Relaxed structures from a DFT study of these cases:
- bis(ethylcyclopentadienyl)ruthenium adsorbed on a full inhibitor layer of trimethoxy(propyl)silane (bound by Si(nPr)(OMe)3 → SiC5H13O2* + CH2O* + ½ H2; 2.0 per nm²) on bare Mo(110)
- the reaction Ru(EtCp)2 → C14H17Ru* + H* (by C-H scission; Ru(EtCp)2 = bis(ethylcyclopentadienyl)ruthenium) at a full inhibitor layer of trimethoxy(propyl)silane (bound by Si(nPr)(OMe)3 → SiC5H13O2* + CH2O* + ½ H2; 2.0 per nm²) on bare Mo(110)
- the reaction [C5H13O2Si]* + Ru(EtCp)2 → EtCp* + [C5H13O2Si]Ru(EtCp)* (Ru(EtCp)2 = bis(ethylcyclopentadienyl)ruthenium) at a full inhibitor layer of trimethoxy(propyl)silane (bound by Si(nPr)(OMe)3 → SiC5H13O2* + CH2O* + ½ H2; 2.0 per nm²) on bare Mo(110)
- bis(ethylcyclopentadienyl)ruthenium adsorbed on a full inhibitor layer of trimethoxy(propyl)silane (bound by Si(nPr)(OMe)3 → SiC5H13O2* + CH2O* + ½ H2; 2.0 per nm²), less one molecule per cell, on bare Mo(110)
- the reaction Ru(EtCp)2 → C14H17Ru* + H* (by C-H scission; Ru(EtCp)2 = bis(ethylcyclopentadienyl)ruthenium) at a full inhibitor layer of trimethoxy(propyl)silane (bound by Si(nPr)(OMe)3 → SiC5H13O2* + CH2O* + ½ H2; 2.0 per nm²), less one molecule per cell, on bare Mo(110)

They can include metastable forms and reference structures, such as a clean host or a free molecule. Learned potentials proposed many of the starting structures, and made any amorphous part.

A slab (C32H63Mo88O9RuSi3), relaxed in r2SCAN+rVV10 with the first 44 atoms held:
196
Lattice="12.9631 0 0 -6.1003 11.8623 0 0 0 30" pbc="T T F"
Mo 6.482 0 6
Mo 9.15 0.539 6
Mo 11.819 1.078 6
Mo 1.525 1.618 6
Mo 4.194 2.157 6
Mo 6.863 2.696 6
Mo 9.532 3.235 6
Mo -0.762 3.774 6
Mo 1.906 4.314 6
Mo 4.575 4.853 6
Mo 7.244 5.392 6
Mo -3.05 5.931 6
Mo -0.381 6.47 6
Mo 2.288 7.01 6
Mo 4.957 7.549 6
Mo 7.625 8.088 6
Mo -2.669 8.627 6
Mo 0 9.166 6
Mo 2.669 9.706 6
Mo 5.338 10.245 6
Mo -4.957 10.784 6
Mo -2.288 11.323 6
Mo 0 0 8.223
Mo 2.669 0.539 8.223
Mo 5.338 1.078 8.223
Mo 8.007 1.618 8.223
Mo 10.676 2.157 8.223
Mo 0.381 2.696 8.223
Mo 3.05 3.235 8.223
Mo 5.719 3.774 8.223
Mo 8.388 4.314 8.223
Mo -1.906 4.853 8.223
Mo 0.763 5.392 8.223
Mo 3.431 5.931 8.223
Mo 6.1 6.47 8.223
Mo 8.769 7.01 8.223
Mo -1.525 7.549 8.223
Mo 1.144 8.088 8.223
Mo 3.813 8.627 8.223
Mo 6.482 9.166 8.223
Mo -3.813 9.706 8.223
Mo -1.144 10.245 8.223
Mo 1.525 10.784 8.223
Mo 4.194 11.323 8.223
Mo 4.194 2.179 10.419
Mo 7.22 5.408 10.436
Mo -0.38 6.482 10.399
Mo 2.666 9.703 10.426
Mo -4.991 10.786 10.44
Mo -2.303 11.313 10.434
Mo 0.402 11.858 10.44
Mo 9.148 0.537 10.502
Mo 11.816 1.069 10.467
Mo 1.521 1.618 10.453
Mo 6.877 2.701 10.479
Mo 9.538 3.212 10.474
Mo -0.762 3.758 10.466
Mo 1.916 4.321 10.458
Mo 4.577 4.855 10.478
Mo 9.906 5.934 10.474
Mo 2.302 7.007 10.459
Mo 4.971 7.553 10.46
Mo 7.64 8.101 10.476
Mo -2.664 8.624 10.456
Mo 0.014 9.183 10.466
Mo 5.325 10.243 10.465
Mo 5.257 1.097 12.469
Mo 0.015 0.011 12.556
Mo 2.661 0.56 12.599
Mo 0.446 2.713 12.636
Mo 3.046 3.222 12.605
Mo 8.408 4.31 12.606
Mo -1.848 4.873 12.626
Mo 0.721 5.423 12.554
Mo 6.125 6.442 12.554
Mo -1.501 7.571 12.612
Mo 1.117 8.097 12.606
Mo 3.851 8.627 12.597
Mo -3.817 9.775 12.574
Mo 4.21 11.302 12.628
Mo 10.668 2.142 12.68
Mo 5.787 3.815 12.726
Mo 3.473 5.93 12.681
Mo 8.805 6.966 12.68
Mo 6.514 9.155 12.722
Mo -1.19 10.195 12.688
Mo 1.498 10.774 12.683
Mo 7.983 1.6 12.753
C 1.534 4.176 14.304
O 2.933 4.459 14.279
O -2.762 7.641 14.286
C -2.545 9.056 14.324
O 0.22 10.581 14.363
C 1.134 9.538 14.485
H 1.011 5.162 14.557
H 0.626 8.536 14.625
H -3.545 9.556 14.571
Si 5.814 1.713 14.789
Si 9.58 3.942 14.802
O 10.326 2.375 14.882
O 5.689 3.41 14.939
O -1.956 4.899 14.863
O 6.369 8.97 14.927
O 7.501 1.484 15.01
Si 4.646 8.978 14.978
H 1.286 3.518 15.149
H -1.918 9.337 15.175
H 3.038 0.603 15.343
H 1.849 9.707 15.291
H 9.01 0.257 15.648
H -0.719 6.338 15.608
H 4.524 6.655 15.599
H 11.445 0.889 15.725
H 2.175 7.415 15.699
H -0.758 2.495 15.766
O 4.28 10.381 15.833
C 11.26 1.953 15.877
H 3.172 2.255 15.888
C -1.207 5.424 15.948
H 7.58 5.918 15.881
H 8.112 8.54 15.919
C 8.099 0.699 16.041
H 5.731 5.156 15.998
C 7.26 9.218 16.005
H 7.61 10.255 15.969
C 5.365 4.141 16.115
C 3.4 1.223 16.178
C 4.258 7.55 16.172
C 4.915 1.026 16.303
H 4.285 4.163 16.252
H -0.446 4.709 16.277
H 9.175 6.394 16.332
H -0.96 11.82 16.398
H 1.321 11.764 16.354
C 8.822 4.269 16.5
C 8.361 5.723 16.626
C 2.797 7.433 16.603
H 7.982 3.588 16.655
H 0.012 8.1 16.721
H 2.625 5.288 16.813
H -1.859 5.66 16.792
H 8.33 1.341 16.898
H 10.847 2.125 16.876
H 5.844 3.687 16.985
H 6.752 9.034 16.955
H 4.917 7.554 17.054
H -2.644 7.836 17.139
H 5.287 1.51 17.217
H 2.495 8.323 17.169
C 4.428 10.558 17.228
H 1.545 0.977 17.279
H 9.557 4.043 17.286
C 2.622 0.863 17.437
C 2.486 6.185 17.42
C -0.58 8.649 17.436
H 5.372 11.065 17.46
H 3.608 11.181 17.6
C -1.983 8.507 17.664
H -3.284 11.69 17.727
H 1.453 6.202 17.775
H 4.405 9.607 17.77
C 7.874 6.079 18.024
H 7.521 7.112 18.08
H 2.908 1.505 18.275
H 7.052 5.428 18.333
H 3.142 6.104 18.293
C -0.094 9.659 18.319
H 0.929 10.005 18.383
C -2.355 9.426 18.691
H 8.68 5.969 18.754
H -3.35 9.551 19.091
C -1.187 10.15 19.102
H -0.161 5.195 19.166
H 4.99 0.359 19.522
Ru -0.909 8.014 19.498
C -0.357 5.942 19.92
C -1.125 11.277 20.083
H -2.553 5.718 20.297
H 1.656 6.852 20.259
C -1.623 6.218 20.519
C 0.607 6.818 20.507
H -0.173 11.23 20.62
H -3.233 11.471 20.559
H 1.699 9.683 20.83
C -2.284 11.301 21.071
C -1.436 7.265 21.473
C -0.055 7.643 21.474
H -2.356 10.35 21.603
H 2.644 8.499 21.73
H 3.944 0.236 21.804
C 1.865 9.258 21.821
H -2.205 7.697 22.097
C 0.575 8.662 22.371
H 2.244 10.042 22.478
H -0.152 9.458 22.562
H 0.777 8.199 23.345

A slab (C32H63Mo88O9RuSi3), relaxed in r2SCAN+rVV10 with the first 44 atoms held:
196
Lattice="12.9631 0 0 -6.1003 11.8623 0 0 0 30" pbc="T T F"
Mo 6.482 0 6
Mo 9.15 0.539 6
Mo 11.819 1.078 6
Mo 1.525 1.618 6
Mo 4.194 2.157 6
Mo 6.863 2.696 6
Mo 9.532 3.235 6
Mo -0.762 3.774 6
Mo 1.906 4.314 6
Mo 4.575 4.853 6
Mo 7.244 5.392 6
Mo -3.05 5.931 6
Mo -0.381 6.47 6
Mo 2.288 7.01 6
Mo 4.957 7.549 6
Mo 7.625 8.088 6
Mo -2.669 8.627 6
Mo 0 9.166 6
Mo 2.669 9.706 6
Mo 5.338 10.245 6
Mo -4.957 10.784 6
Mo -2.288 11.323 6
Mo 0 0 8.223
Mo 2.669 0.539 8.223
Mo 5.338 1.078 8.223
Mo 8.007 1.618 8.223
Mo 10.676 2.157 8.223
Mo 0.381 2.696 8.223
Mo 3.05 3.235 8.223
Mo 5.719 3.774 8.223
Mo 8.388 4.314 8.223
Mo -1.906 4.853 8.223
Mo 0.763 5.392 8.223
Mo 3.431 5.931 8.223
Mo 6.1 6.47 8.223
Mo 8.769 7.01 8.223
Mo -1.525 7.549 8.223
Mo 1.144 8.088 8.223
Mo 3.813 8.627 8.223
Mo 6.482 9.166 8.223
Mo -3.813 9.706 8.223
Mo -1.144 10.245 8.223
Mo 1.525 10.784 8.223
Mo 4.194 11.323 8.223
Mo 4.195 2.178 10.418
Mo 7.22 5.409 10.434
Mo -0.379 6.482 10.4
Mo 2.666 9.704 10.426
Mo -4.991 10.785 10.441
Mo -2.303 11.312 10.434
Mo 0.401 11.858 10.44
Mo 9.148 0.537 10.502
Mo 11.816 1.068 10.467
Mo 1.521 1.617 10.452
Mo 6.878 2.701 10.477
Mo 9.538 3.213 10.473
Mo -0.762 3.757 10.466
Mo 1.916 4.32 10.457
Mo 4.577 4.856 10.477
Mo 9.907 5.935 10.474
Mo 2.302 7.008 10.459
Mo 4.971 7.554 10.46
Mo 7.64 8.102 10.477
Mo -2.663 8.624 10.456
Mo 0.014 9.183 10.467
Mo 5.325 10.243 10.465
Mo 5.256 1.099 12.47
Mo 0.013 0.011 12.558
Mo 2.661 0.56 12.597
Mo 0.445 2.711 12.634
Mo 3.045 3.221 12.602
Mo 8.409 4.314 12.608
Mo -1.847 4.872 12.625
Mo 0.721 5.423 12.553
Mo 6.126 6.444 12.554
Mo -1.499 7.572 12.613
Mo 1.117 8.098 12.608
Mo 3.851 8.627 12.597
Mo -3.817 9.775 12.578
Mo 4.21 11.304 12.629
Mo 10.666 2.144 12.681
Mo 5.787 3.817 12.717
Mo 3.472 5.931 12.679
Mo 8.806 6.966 12.681
Mo 6.512 9.156 12.726
Mo -1.191 10.195 12.691
Mo 1.498 10.775 12.684
Mo 7.983 1.603 12.75
C 1.536 4.168 14.3
O 2.935 4.455 14.276
O -2.76 7.636 14.284
C -2.545 9.051 14.33
O 0.22 10.585 14.364
C 1.132 9.541 14.488
H 1.013 5.153 14.553
H 0.623 8.541 14.63
H -3.547 9.548 14.574
Si 5.814 1.735 14.784
Si 9.576 3.954 14.805
O 10.318 2.385 14.885
O 5.69 3.431 14.921
O -1.958 4.909 14.861
O 6.361 8.948 14.934
O 7.501 1.5 15.006
Si 4.638 8.961 14.984
H 1.291 3.509 15.144
H -1.921 9.327 15.186
H 3.005 0.83 15.342
H 1.848 9.71 15.294
H 9 0.261 15.649
H -0.684 6.305 15.627
H 4.523 6.638 15.598
H 11.409 0.884 15.744
H -0.756 2.47 15.748
H 2.161 7.419 15.694
O 4.278 10.363 15.845
C 11.251 1.955 15.878
C -1.178 5.385 15.946
H 7.69 6.027 15.918
H 8.109 8.574 15.942
C 8.092 0.714 16.041
H 3.235 2.411 16.041
H 5.966 5.139 16.009
C 7.24 9.232 16.014
H 7.565 10.277 15.968
C 5.41 4.207 16.079
H 4.345 4.422 16.121
C 3.412 1.345 16.225
H -0.421 4.65 16.235
C 4.246 7.527 16.173
C 4.915 1.062 16.301
H 9.3 6.401 16.396
H -1.013 11.844 16.36
H 1.306 11.787 16.356
C 8.832 4.293 16.508
C 2.783 7.403 16.597
H 7.956 3.655 16.654
H 2.569 5.253 16.728
C 8.449 5.768 16.664
H -0.078 8.078 16.708
H -1.81 5.599 16.811
H 8.33 1.357 16.895
H 10.852 2.155 16.878
H 5.72 3.669 16.978
H 6.731 9.048 16.964
H 4.901 7.532 17.058
H 5.339 1.498 17.217
H 2.485 8.273 17.195
C 4.38 10.527 17.246
H 1.563 1.083 17.331
H 9.552 4.016 17.291
C 2.461 6.129 17.371
H -2.677 7.876 17.422
C -0.588 8.684 17.439
C 2.635 0.902 17.457
H 5.298 11.065 17.508
H 3.528 11.116 17.604
H -3.319 11.697 17.642
H 1.434 6.152 17.745
C -1.96 8.577 17.82
H 4.376 9.57 17.777
C 7.964 6.112 18.066
H 1.018 10.083 18.124
H 3.13 5.999 18.227
H 7.692 7.167 18.156
C -0.007 9.748 18.192
H 2.963 1.442 18.35
H 7.088 5.515 18.337
H 8.743 5.908 18.807
C -2.219 9.573 18.811
C -1.01 10.308 19.047
H 5.194 0.539 19.324
H -3.167 9.741 19.299
H -0.115 5.336 19.392
Ru -0.702 8.207 19.567
C -0.836 11.496 19.939
C -0.177 6.153 20.095
H 1.897 6.984 20.077
H 0.178 11.485 20.349
H 2.075 9.893 20.362
C 0.892 7.025 20.466
H -2.868 11.692 20.677
H -2.308 6.077 20.78
C -1.336 6.542 20.831
C -1.855 11.579 21.068
H 3.124 8.739 21.182
C 2.39 9.53 21.342
C 0.403 7.961 21.433
H 4.447 0.573 21.713
C -0.978 7.654 21.653
H -1.831 10.673 21.676
H 2.891 10.343 21.87
C 1.192 9.021 22.136
H -1.634 8.174 22.336
H 0.522 9.853 22.376
H 1.539 8.625 23.099

A slab (C18H45Mo88O9Si3), relaxed in r2SCAN+rVV10 with the first 44 atoms held:
163
Lattice="12.9631 0 0 -6.1003 11.8623 0 0 0 27.5" pbc="T T F"
Mo 6.482 0 6
Mo 9.15 0.539 6
Mo 11.819 1.078 6
Mo 1.525 1.618 6
Mo 4.194 2.157 6
Mo 6.863 2.696 6
Mo 9.532 3.235 6
Mo -0.762 3.774 6
Mo 1.906 4.314 6
Mo 4.575 4.853 6
Mo 7.244 5.392 6
Mo -3.05 5.931 6
Mo -0.381 6.47 6
Mo 2.288 7.01 6
Mo 4.957 7.549 6
Mo 7.625 8.088 6
Mo -2.669 8.627 6
Mo 0 9.166 6
Mo 2.669 9.706 6
Mo 5.338 10.245 6
Mo -4.957 10.784 6
Mo -2.288 11.323 6
Mo 0 0 8.223
Mo 2.669 0.539 8.223
Mo 5.338 1.078 8.223
Mo 8.007 1.618 8.223
Mo 10.676 2.157 8.223
Mo 0.381 2.696 8.223
Mo 3.05 3.235 8.223
Mo 5.719 3.774 8.223
Mo 8.388 4.314 8.223
Mo -1.906 4.853 8.223
Mo 0.763 5.392 8.223
Mo 3.431 5.931 8.223
Mo 6.1 6.47 8.223
Mo 8.769 7.01 8.223
Mo -1.525 7.549 8.223
Mo 1.144 8.088 8.223
Mo 3.813 8.627 8.223
Mo 6.482 9.166 8.223
Mo -3.813 9.706 8.223
Mo -1.144 10.245 8.223
Mo 1.525 10.784 8.223
Mo 4.194 11.323 8.223
Mo 4.196 2.176 10.426
Mo 7.223 5.405 10.432
Mo -0.377 6.484 10.397
Mo 2.666 9.706 10.426
Mo -4.992 10.785 10.443
Mo -2.299 11.315 10.436
Mo 0.397 11.86 10.449
Mo 9.149 0.534 10.503
Mo 11.815 1.067 10.469
Mo 1.522 1.619 10.453
Mo 6.878 2.698 10.479
Mo 9.538 3.213 10.474
Mo -0.762 3.759 10.463
Mo 1.916 4.32 10.457
Mo 4.573 4.853 10.473
Mo 9.906 5.935 10.469
Mo 2.301 7.007 10.458
Mo 4.972 7.551 10.455
Mo 7.64 8.102 10.476
Mo -2.663 8.627 10.456
Mo 0.016 9.186 10.467
Mo 5.324 10.243 10.468
Mo 5.246 1.11 12.501
Mo 0.724 5.43 12.548
Mo 6.126 6.442 12.546
Mo 0.019 0.012 12.552
Mo 2.659 0.56 12.594
Mo 0.453 2.715 12.633
Mo 3.042 3.222 12.622
Mo 8.431 4.32 12.623
Mo -1.847 4.878 12.614
Mo -1.498 7.573 12.6
Mo 1.117 8.103 12.608
Mo 3.852 8.619 12.592
Mo -3.815 9.781 12.581
Mo 4.208 11.298 12.643
Mo 7.985 1.609 12.743
Mo 10.668 2.139 12.676
Mo 5.788 3.815 12.697
Mo 3.473 5.932 12.678
Mo 8.803 6.964 12.67
Mo 6.513 9.141 12.731
Mo -1.201 10.199 12.699
Mo 1.496 10.775 12.686
C 1.517 4.185 14.315
O 2.915 4.48 14.28
O -2.784 7.626 14.258
C -2.558 9.037 14.342
O 0.209 10.599 14.359
C 1.116 9.549 14.495
H 0.978 5.165 14.56
H -3.558 9.534 14.593
H 0.61 8.556 14.664
Si 5.835 1.821 14.808
Si 9.668 3.939 14.814
O 10.433 2.378 14.889
O 5.771 3.521 14.895
O -1.848 4.871 14.88
O 6.381 9.045 14.947
O 7.527 1.547 14.989
Si 4.647 9.017 14.955
H 1.286 3.536 15.167
H -1.931 9.282 15.206
H 1.844 9.738 15.284
H 9.002 0.239 15.543
H 11.868 1.072 15.533
H -0.706 6.468 15.464
H 7.882 7.741 15.508
H 2.207 7.35 15.643
H -0.648 2.789 15.665
O 4.287 10.493 15.685
C 11.503 2.068 15.786
H 6.086 5.334 15.767
C 5.494 4.435 15.948
H 4.432 4.673 15.936
C -1.351 5.711 15.914
H 4.628 6.775 15.867
C 7.296 8.566 15.926
C 8.139 0.727 15.985
H 5.141 0.022 16.215
H 3.914 1.251 16.17
H 7.969 9.38 16.205
C 4.989 1.103 16.333
C 4.231 7.708 16.27
H 1.34 11.827 16.338
H 7.856 3.719 16.373
H 8.549 5.308 16.441
H -2.169 6.215 16.434
C 8.811 4.239 16.471
H -0.77 5.111 16.622
C 2.747 7.52 16.583
H 8.451 1.355 16.824
H 11.144 2.089 16.816
H 6.76 8.224 16.812
H 5.778 4.007 16.909
H 2.338 8.441 17.014
C 4.751 10.796 16.988
H 5.84 10.928 17.002
H 2.743 5.406 17.061
H 4.769 7.89 17.21
H 4.288 11.727 17.318
C 2.467 6.355 17.527
H 4.483 10.01 17.703
C 5.376 1.534 17.757
H 6.446 1.761 17.823
C 9.416 3.902 17.838
H 1.407 6.3 17.789
H 9.558 2.821 17.926
H 4.856 2.461 18.011
H 10.408 4.347 17.953
H 3.037 6.451 18.456
H -0.524 11.407 18.593
H 3.965 0.236 18.767
C 5.032 0.47 18.794
H 7.525 3.917 18.899
H 8.384 5.455 18.949
C 8.517 4.37 18.979
H 5.282 0.797 19.806
H 8.928 4.107 19.956

A slab (C32H63Mo88O9RuSi3), relaxed in r2SCAN+rVV10 with the first 44 atoms held:
196
Lattice="12.9631 0 0 -6.1003 11.8623 0 0 0 30" pbc="T T F"
Mo 6.482 0 6
Mo 9.15 0.539 6
Mo 11.819 1.078 6
Mo 1.525 1.618 6
Mo 4.194 2.157 6
Mo 6.863 2.696 6
Mo 9.532 3.235 6
Mo -0.762 3.774 6
Mo 1.906 4.314 6
Mo 4.575 4.853 6
Mo 7.244 5.392 6
Mo -3.05 5.931 6
Mo -0.381 6.47 6
Mo 2.288 7.01 6
Mo 4.957 7.549 6
Mo 7.625 8.088 6
Mo -2.669 8.627 6
Mo 0 9.166 6
Mo 2.669 9.706 6
Mo 5.338 10.245 6
Mo -4.957 10.784 6
Mo -2.288 11.323 6
Mo 0 0 8.223
Mo 2.669 0.539 8.223
Mo 5.338 1.078 8.223
Mo 8.007 1.618 8.223
Mo 10.676 2.157 8.223
Mo 0.381 2.696 8.223
Mo 3.05 3.235 8.223
Mo 5.719 3.774 8.223
Mo 8.388 4.314 8.223
Mo -1.906 4.853 8.223
Mo 0.763 5.392 8.223
Mo 3.431 5.931 8.223
Mo 6.1 6.47 8.223
Mo 8.769 7.01 8.223
Mo -1.525 7.549 8.223
Mo 1.144 8.088 8.223
Mo 3.813 8.627 8.223
Mo 6.482 9.166 8.223
Mo -3.813 9.706 8.223
Mo -1.144 10.245 8.223
Mo 1.525 10.784 8.223
Mo 4.194 11.323 8.223
Mo 4.192 2.159 10.436
Mo 1.923 4.318 10.442
Mo 7.22 5.399 10.429
Mo -0.378 6.482 10.395
Mo 2.288 6.995 10.445
Mo -2.673 8.63 10.441
Mo 2.654 9.719 10.393
Mo 6.492 0.007 10.457
Mo 9.151 0.536 10.492
Mo 11.807 1.068 10.458
Mo 1.513 1.599 10.477
Mo 6.872 2.705 10.474
Mo 9.534 3.212 10.464
Mo -0.754 3.756 10.462
Mo 4.58 4.861 10.481
Mo 9.906 5.929 10.462
Mo 4.958 7.536 10.453
Mo 7.613 8.091 10.474
Mo 0.01 9.193 10.466
Mo 5.342 10.264 10.489
Mo -4.982 10.795 10.461
Mo -2.288 11.323 10.456
Mo 5.287 1.121 12.547
Mo 0.727 5.432 12.549
Mo 3.78 8.615 12.516
Mo -3.832 9.711 12.543
Mo 0.46 2.738 12.595
Mo 3.054 3.244 12.601
Mo 8.441 4.323 12.609
Mo -1.846 4.867 12.598
Mo 6.063 6.483 12.628
Mo 8.821 6.954 12.629
Mo -1.498 7.573 12.592
Mo 1.104 8.098 12.603
Mo 4.221 11.268 12.609
Mo 2.696 0.545 12.677
Mo 8.026 1.596 12.707
Mo 10.649 2.148 12.68
Mo 5.807 3.811 12.7
Mo 3.442 5.926 12.685
Mo 6.516 9.135 12.658
Mo -1.189 10.175 12.676
Mo 1.494 10.768 12.685
Mo -6.023 11.858 12.807
H -0.703 1.574 13.595
O -2.778 7.556 14.243
C 1.499 4.136 14.299
O 2.895 4.449 14.292
C -2.552 8.962 14.326
O 0.203 10.605 14.367
C 1.097 9.541 14.483
H 0.946 5.09 14.585
O 6.065 7.787 14.617
H 0.571 8.557 14.64
H -3.552 9.444 14.571
H 3.153 1.091 14.741
C 1.119 0.027 14.824
Si 6.066 1.839 14.845
Si 9.663 4.063 14.83
O 7.757 1.493 14.929
O 10.293 2.458 14.865
O 6.03 3.553 14.916
O -1.794 4.886 14.898
Si 4.4 8.371 14.899
H 1.266 3.415 15.093
C 2.503 0.308 15.171
H -1.918 9.209 15.185
H 9.203 0.083 15.311
H 7.8 6.929 15.33
H 1.832 9.698 15.275
H -0.515 6.394 15.425
H 11.315 0.902 15.732
H -0.783 2.434 15.718
H 5.634 5.383 15.691
C 7.059 7.664 15.651
C 8.38 0.577 15.83
H 3.762 6.168 15.776
H 1.627 7.249 15.82
H 7.536 8.626 15.784
O 4.56 9.801 15.782
C 11.2 1.981 15.853
C -1.312 5.8 15.877
H 6.562 10.579 15.918
C -5.401 10.978 15.866
H 4.384 4.171 16.008
C 5.459 4.342 15.952
H 7.872 4.947 16.08
H -2.096 6.483 16.201
C 3.727 7.167 16.21
C -3.169 11.322 16.245
H 1.566 11.683 16.158
C 8.699 4.336 16.445
H 5.598 0.185 16.466
C 5.485 1.271 16.55
H 4.409 1.445 16.621
H 8.24 3.352 16.602
H 6.589 7.338 16.584
H -2.178 11.246 16.647
H 8.766 1.117 16.697
H -0.916 5.245 16.732
C 2.288 7.385 16.682
C -4.292 10.58 16.703
H 10.805 2.209 16.844
H 5.939 4.119 16.905
Ru 1.494 0.829 17.025
H 0.359 3.58 17.034
H 2.124 8.41 17.031
H 4.396 7.152 17.085
C 4.592 9.948 17.189
H -4.264 8.543 17.349
H 3.006 3.295 17.434
H 1.973 5.38 17.42
H 4.759 11.005 17.414
H 5.409 9.375 17.645
H 7.139 2.187 17.681
C 0.825 2.834 17.657
H 9.555 5.906 17.685
H 3.653 9.636 17.656
C 9.128 4.906 17.804
C 1.883 6.407 17.776
C -4.224 9.546 17.791
C 6.159 1.736 17.858
C 2.228 2.695 17.881
H -2.073 9.361 18.018
H -1.911 3.938 18.13
H 0.849 6.56 18.098
H 5.553 2.525 18.313
H 8.214 5.051 18.397
H 7.857 9.625 18.433
H 12.049 1.721 18.527
C 0.153 1.858 18.453
H 0.884 11.684 18.459
C 10.079 4.039 18.613
C -2.946 9.619 18.622
H 9.669 3.032 18.746
H 2.525 6.507 18.655
C 2.412 1.636 18.819
C 6.323 0.596 18.858
H -2.786 10.623 19.02
H 5.362 0.119 19.07
C 1.128 1.12 19.189
H 3.361 1.289 19.203
H 6.113 10.941 19.251
H -2.988 8.918 19.458
H 10.251 4.459 19.607
H 6.745 0.942 19.804
H -4.499 11.169 20.2
C 6.32 11.385 20.226
C 0.862 0.109 20.26
H 11.665 0.288 20.411
H 6.201 10.612 20.987
H 1.028 0.592 21.231
